Relaxed point defects in Sc8C3N (R-3m)

Each is one defect in a periodic cell, named by the atoms that it adds and removes. Nearby atoms may have rearranged, and its site needn't be the most stable one. Unless it was free, the lattice is the bulk crystal's, which may come from another functional.

One interstitial He atom (C12HeN4Sc32, net moment 0.8 μB), relaxed in r2SCAN with the lattice free:
49
Lattice="6.6141 3.8186 -5.4808 0 7.6373 5.4808 6.6141 -3.8186 5.4808" pbc="T T T"
Sc 4.966 2.867 -3.99
Sc 8.264 2.867 -3.99
Sc 6.615 5.733 -3.979
Sc 6.615 3.805 -1.504
Sc 4.923 -0.98 1.542
Sc 8.307 -0.98 1.542
Sc 3.316 1.902 1.476
Sc 9.915 1.902 1.476
Sc 6.615 1.951 1.542
Sc 1.648 4.766 1.502
Sc 4.954 4.771 1.491
Sc 8.276 4.771 1.491
Sc 11.583 4.766 1.502
Sc 3.305 7.627 1.491
Sc 6.615 7.634 1.462
Sc 9.925 7.627 1.491
C 1.656 0.95 2.729
C 4.962 0.952 2.74
C 8.269 0.952 2.74
C 11.575 0.95 2.729
C 3.31 3.815 2.729
N 6.615 3.808 2.726
C 9.921 3.815 2.729
C 4.957 6.677 2.717
C 8.274 6.677 2.717
C 6.615 9.549 2.717
Sc 6.615 5.649 3.908
Sc 4.896 8.627 3.908
Sc 8.334 8.627 3.908
Sc 3.306 0.006 3.966
Sc 6.615 -0.003 3.987
Sc 9.925 0.006 3.966
Sc 1.648 2.865 3.952
Sc 4.953 2.859 3.966
Sc 8.278 2.859 3.966
Sc 11.583 2.865 3.952
Sc 3.318 5.73 3.977
Sc 9.913 5.73 3.977
He 6.615 7.634 4.483
Sc 6.615 3.824 6.957
N 6.615 -0.003 8.209
C 4.961 2.863 8.209
C 8.269 2.863 8.209
N 3.315 5.729 8.207
C 6.615 5.725 8.221
N 9.916 5.729 8.207
Sc 6.615 1.898 9.433
Sc 4.968 4.763 9.447
Sc 8.262 4.763 9.447

One interstitial F atom (C18FN6Sc48), relaxed in r2SCAN with the lattice free:
73
Lattice="-3.2992 -1.9048 10.8955 -13.2023 -7.6223 10.8933 3.3067 -9.5305 21.7922" pbc="T T T"
Sc -1.649 -0.96 1.476
Sc -8.253 -4.775 6.922
C -4.951 -2.859 8.149
C -1.644 -2.863 8.125
Sc -6.601 -3.814 9.398
Sc -3.295 -3.818 9.373
Sc 0.003 -3.815 9.391
Sc -9.899 -5.718 12.345
Sc -6.594 -5.715 12.372
Sc -3.297 -5.72 12.354
Sc 0.001 -5.717 12.372
C -11.551 -6.669 13.594
C -8.251 -6.674 13.595
C -4.945 -6.671 13.621
C -1.65 -6.671 13.62
N -6.594 -3.816 13.601
C -3.297 -3.818 13.62
Sc -9.906 -7.634 14.819
Sc -6.613 -7.634 14.843
Sc -8.241 -4.768 14.82
Sc -4.96 -4.76 14.815
Sc -1.636 -4.761 14.815
F -3.297 -5.72 16.32
Sc -13.199 -9.517 17.823
Sc -9.884 -9.523 17.795
Sc -6.59 -9.523 17.819
Sc -8.237 -6.67 17.819
Sc -4.957 -6.678 17.826
Sc -1.633 -6.679 17.826
C -11.552 -10.486 19.018
N -13.2 -7.63 19.038
C -9.896 -7.624 19.044
N -6.592 -7.622 19.04
C -3.296 -7.622 19.02
N 0 -7.623 19.04
Sc -14.846 -8.58 20.267
Sc -11.555 -8.579 20.267
Sc -8.239 -8.573 20.271
Sc -4.948 -8.574 20.268
Sc -1.645 -8.574 20.269
Sc 1.645 -8.574 20.273
Sc -14.848 -10.488 23.266
Sc -11.557 -10.489 23.263
Sc -8.241 -10.482 23.267
Sc -4.95 -10.482 23.267
Sc -1.633 -10.491 23.264
N -13.204 -11.44 24.493
C -9.899 -11.438 24.49
N -6.596 -11.432 24.496
C -3.292 -11.438 24.492
C -1.642 -8.58 24.492
Sc -11.558 -12.391 25.715
Sc -8.244 -12.382 25.716
Sc -4.949 -12.383 25.716
Sc -6.597 -9.545 25.71
Sc -3.282 -9.539 25.739
Sc 0.012 -9.54 25.717
Sc -11.555 -14.294 28.713
Sc -8.241 -14.305 28.714
Sc -6.595 -11.452 28.693
Sc -3.299 -11.43 28.715
Sc -0.005 -11.431 28.694
C -9.898 -15.249 29.939
C -11.545 -12.388 29.939
C -8.245 -12.393 29.94
C -4.945 -12.393 29.94
Sc -6.595 -13.356 31.167
Sc -13.202 -13.347 31.162
Sc -9.897 -13.344 31.189
Sc -13.195 -15.248 34.136
Sc -9.894 -15.236 34.159
C -11.544 -16.2 35.386
Sc -9.894 -17.14 36.633

One interstitial B atom (BC18N6Sc48), relaxed in r2SCAN with the lattice free:
73
Lattice="-3.3106 -1.9114 10.9351 -13.2343 -7.6408 10.9382 3.304 -9.5546 21.8686" pbc="T T T"
Sc -1.654 -0.958 1.504
B -1.653 -0.958 5.461
Sc -3.283 -1.899 6.933
Sc -8.293 -4.791 6.974
N -9.899 -5.718 8.248
C -4.978 -2.877 8.209
C -1.658 -2.904 8.256
Sc -6.621 -3.826 9.445
Sc -3.317 -3.829 9.43
Sc 0.007 -3.825 9.448
Sc -9.92 -5.731 12.415
Sc -6.612 -5.731 12.437
Sc -3.311 -5.741 12.408
Sc -0.008 -5.724 12.435
C -4.964 -6.709 13.645
N -6.642 -3.838 13.612
C -3.276 -3.838 13.601
C -11.563 -6.679 13.651
C -8.27 -6.689 13.665
Sc -13.258 -7.658 14.927
Sc -9.925 -7.644 14.89
Sc -6.612 -7.648 14.913
Sc -8.249 -4.766 14.885
Sc -1.672 -4.764 14.881
Sc -4.967 -4.739 14.909
Sc -9.925 -9.561 17.882
Sc -13.267 -9.531 17.885
Sc -6.613 -9.544 17.905
Sc -8.272 -6.689 17.905
Sc -4.969 -6.667 17.911
Sc -1.644 -6.691 17.903
C -11.562 -10.519 19.15
C -8.271 -10.504 19.13
C -9.926 -7.646 19.129
N -6.622 -7.647 19.13
C -3.304 -7.648 19.129
N -0.005 -7.648 19.129
Sc -14.887 -8.598 20.355
Sc -11.586 -8.603 20.358
Sc -8.268 -8.598 20.357
Sc -4.969 -8.589 20.356
Sc -1.652 -8.599 20.355
Sc 1.643 -8.607 20.363
Sc -14.88 -10.504 23.365
Sc -11.585 -10.513 23.373
Sc -8.268 -10.522 23.372
Sc -4.969 -10.513 23.371
Sc -1.651 -10.508 23.37
N -13.232 -11.463 24.599
C -9.933 -11.463 24.599
N -6.615 -11.464 24.598
C -3.311 -11.465 24.599
C -4.966 -8.608 24.598
C -1.675 -8.592 24.579
Sc -11.593 -12.42 25.825
Sc -8.268 -12.444 25.817
Sc -4.965 -12.422 25.823
Sc -6.624 -9.567 25.823
Sc 0.029 -9.58 25.843
Sc -3.312 -9.55 25.846
Sc -8.27 -14.372 28.819
Sc -11.565 -14.347 28.848
Sc -6.626 -11.463 28.815
Sc -3.312 -11.467 28.838
C -9.961 -15.273 30.127
C -8.273 -12.402 30.083
C -4.967 -12.422 30.063
Sc -13.229 -13.387 31.293
Sc -9.926 -13.37 31.32
Sc -6.626 -13.38 31.291
Sc -13.244 -15.286 34.28
Sc -9.92 -15.282 34.299
C -11.579 -16.207 35.472

One interstitial H atom (C18HN6Sc48), relaxed in r2SCAN with the lattice free:
73
Lattice="-3.299 -1.9047 10.8977 -13.2032 -7.6229 10.8949 3.3088 -9.5322 21.7969" pbc="T T T"
Sc -1.636 -0.948 1.526
N -3.294 -1.905 2.73
Sc -3.291 -1.903 6.946
Sc -8.248 -4.765 6.984
N -9.89 -5.713 8.216
C -4.943 -2.857 8.199
C -1.64 -2.857 8.197
Sc -6.577 -3.8 9.44
Sc -3.29 -3.819 9.421
Sc 0.008 -3.811 9.446
H -8.241 -4.761 10.922
Sc -9.906 -5.722 12.404
Sc -6.574 -5.715 12.424
Sc -3.286 -5.712 12.401
Sc 0.012 -5.71 12.424
C -11.54 -6.666 13.645
C -8.24 -6.664 13.626
C -4.941 -6.667 13.643
C -1.637 -6.67 13.648
C -3.287 -3.808 13.649
Sc -13.192 -7.619 14.898
Sc -9.888 -7.627 14.873
Sc -6.593 -7.62 14.893
Sc -8.235 -4.757 14.86
Sc -4.947 -4.757 14.873
Sc -1.632 -4.76 14.878
Sc -9.889 -9.523 17.849
Sc -13.192 -9.517 17.869
Sc -6.584 -9.522 17.867
Sc -8.235 -6.673 17.869
Sc -4.942 -6.671 17.867
Sc -1.629 -6.668 17.868
C -11.54 -10.477 19.099
C -8.238 -10.481 19.095
C -9.893 -7.619 19.116
N -6.588 -7.622 19.096
C -3.286 -7.622 19.096
N 0.015 -7.622 19.097
Sc -14.846 -8.575 20.318
Sc -11.548 -8.587 20.318
Sc -8.226 -8.576 20.32
Sc -4.941 -8.57 20.32
Sc -1.63 -8.564 20.321
Sc 1.659 -8.572 20.32
Sc -14.833 -10.483 23.32
Sc -11.544 -10.491 23.32
Sc -8.233 -10.485 23.32
Sc -4.948 -10.479 23.321
Sc -1.626 -10.468 23.323
N -13.189 -11.433 24.544
C -9.888 -11.433 24.544
N -6.586 -11.433 24.545
C -3.281 -11.436 24.525
C -1.634 -8.578 24.542
Sc -11.545 -12.386 25.772
Sc -8.232 -12.384 25.774
Sc -4.939 -12.382 25.772
Sc -6.59 -9.533 25.774
Sc -3.285 -9.532 25.792
Sc 0.018 -9.538 25.772
Sc -6.581 -11.435 28.748
Sc -11.542 -14.295 28.763
Sc -8.227 -14.298 28.768
Sc -3.286 -11.428 28.768
C -9.887 -15.247 29.991
C -8.233 -12.388 29.998
C -4.934 -12.391 30.015
Sc -13.186 -13.345 31.217
Sc -9.889 -13.343 31.24
Sc -6.601 -13.34 31.217
Sc -13.182 -15.244 34.195
Sc -9.884 -15.236 34.22
C -11.534 -16.198 35.443

One interstitial O atom (C18N6OSc48), relaxed in r2SCAN with the lattice free:
73
Lattice="-3.2944 -1.902 10.8689 -13.1901 -7.6153 10.8639 3.3094 -9.5219 21.7402" pbc="T T T"
Sc -1.591 -0.922 1.429
Sc -8.248 -4.765 6.919
Sc -3.294 -1.905 6.91
C -4.944 -2.857 8.171
C -1.645 -2.858 8.172
Sc -6.611 -3.82 9.395
Sc 0.021 -3.821 9.397
Sc -3.295 -3.747 9.432
O -3.294 -1.905 10.865
Sc -9.871 -5.702 12.331
Sc -3.292 -5.734 12.334
Sc -6.58 -5.696 12.355
Sc -0.003 -5.699 12.357
C -11.539 -6.665 13.555
C -8.237 -6.665 13.579
C -4.942 -6.67 13.581
N -6.59 -3.808 13.574
C -3.293 -3.809 13.559
Sc -13.189 -7.618 14.815
Sc -9.903 -7.631 14.785
Sc -6.592 -7.62 14.827
Sc -8.235 -4.758 14.806
Sc -4.946 -4.744 14.789
Sc -1.64 -4.743 14.789
Sc -13.198 -9.509 17.806
Sc -9.885 -9.521 17.767
Sc -6.585 -9.514 17.789
Sc -8.22 -6.659 17.809
Sc -4.956 -6.658 17.81
Sc -1.631 -6.669 17.792
C -11.533 -10.475 19.014
N -13.187 -7.617 19.021
C -9.89 -7.619 19.015
N -6.588 -7.616 19.027
C -3.286 -7.619 19.018
N 0.011 -7.62 19.029
Sc -11.557 -8.569 20.24
Sc -8.229 -8.553 20.241
Sc -4.948 -8.554 20.243
Sc -1.621 -8.572 20.244
Sc -14.892 -8.601 20.297
Sc 1.714 -8.605 20.304
Sc -11.553 -10.473 23.222
Sc -8.226 -10.491 23.223
Sc -4.945 -10.491 23.224
Sc -1.616 -10.475 23.226
Sc -14.887 -10.44 23.162
N -13.185 -11.425 24.437
C -9.887 -11.426 24.448
N -6.586 -11.428 24.439
C -3.284 -11.426 24.45
C -4.938 -8.572 24.451
C -1.641 -8.569 24.452
Sc -11.543 -12.376 25.674
Sc -8.217 -12.387 25.656
Sc -4.954 -12.385 25.656
Sc -6.588 -9.531 25.677
Sc -3.288 -9.523 25.699
Sc 0.025 -9.536 25.66
Sc -6.582 -11.425 28.638
Sc -11.533 -14.301 28.677
Sc -8.227 -14.3 28.677
Sc -3.27 -11.414 28.681
C -9.881 -15.236 29.907
C -11.53 -12.374 29.884
C -8.232 -12.375 29.885
C -4.936 -12.38 29.887
Sc -13.171 -13.346 31.109
Sc -9.882 -13.311 31.132
Sc -6.593 -13.349 31.111
Sc -9.878 -15.298 34.033
Sc -13.195 -15.224 34.069
C -11.528 -16.187 35.294

One interstitial Al atom (AlC18N6Sc48, net moment 1.5 μB), relaxed in r2SCAN with the lattice free:
73
Lattice="-9.9209 5.7299 0.9891 9.8989 -17.2271 -1.4909 -23.973 10.0179 13.2882" pbc="T T T"
Al -0.781 -1.42 0.247
Sc 5.875 -14.884 0.469
Sc 4.301 -12.035 0.732
Sc 1.193 -11.93 1.012
Sc 2.637 -9.14 0.965
Sc -0.709 -9.202 1.226
Sc 0.951 -6.353 1.236
Sc -2.351 -6.361 1.482
Sc -0.692 -3.683 1.468
Sc -3.998 -3.429 1.717
Sc -2.584 -0.439 1.79
N 2.725 -13.055 2.048
Sc -5.701 -0.564 1.983
Sc -7.325 2.316 2.214
C 1.066 -10.158 2.314
N -0.612 -7.35 2.539
C -2.296 -10.165 2.564
C -3.92 -7.325 2.801
C -2.273 -4.483 2.797
C -5.554 -4.441 3.031
N -3.947 -1.571 3.046
C -7.22 -1.582 3.303
C -5.581 1.307 3.275
Sc -0.534 -11.23 3.522
C -8.859 1.255 3.545
C -10.542 4.177 3.49
Sc -2.171 -8.33 3.848
Sc -5.506 -8.329 4.082
Sc -3.821 -5.459 4.113
Sc -5.461 -2.581 4.339
Sc -7.095 -5.441 4.366
Sc -8.797 -2.594 4.591
Sc -7.129 0.284 4.611
Sc -8.804 3.169 4.749
Sc -10.437 0.232 4.847
Sc -12.075 3.164 4.986
Sc -13.776 6.043 5.363
Sc -10.23 -7.508 7.452
Sc -11.872 -4.639 7.717
Sc -15.193 -4.623 7.957
Sc -13.532 -1.765 7.972
Sc -16.845 -1.783 8.19
Sc -15.181 1.094 8.23
Sc -18.521 1.082 8.453
Sc -16.835 3.972 8.471
Sc -20.147 3.969 8.699
Sc -18.473 6.838 8.714
Sc -21.776 6.824 8.94
C -13.438 -5.644 9.002
Sc -23.444 9.704 9.192
C -15.1 -2.779 9.27
C -18.413 -2.792 9.495
C -16.761 0.07 9.501
N -20.07 0.072 9.752
C -18.413 2.955 9.753
C -21.711 2.949 10.007
C -20.042 5.827 10.019
N -23.353 5.808 10.249
C -21.684 8.701 10.233
C -25.007 8.693 10.534
Sc -16.677 -3.795 10.573
N -26.669 11.577 10.747
Sc -18.332 -0.936 10.813
Sc -16.726 1.907 10.804
Sc -21.615 -0.935 11.053
Sc -19.973 1.932 11.07
Sc -23.266 1.943 11.341
Sc -21.621 4.803 11.319
Sc -23.195 7.629 11.503
Sc -24.921 4.801 11.56
Sc -24.934 10.655 11.76
Sc -28.222 10.551 12.059
Sc -29.864 13.428 12.325
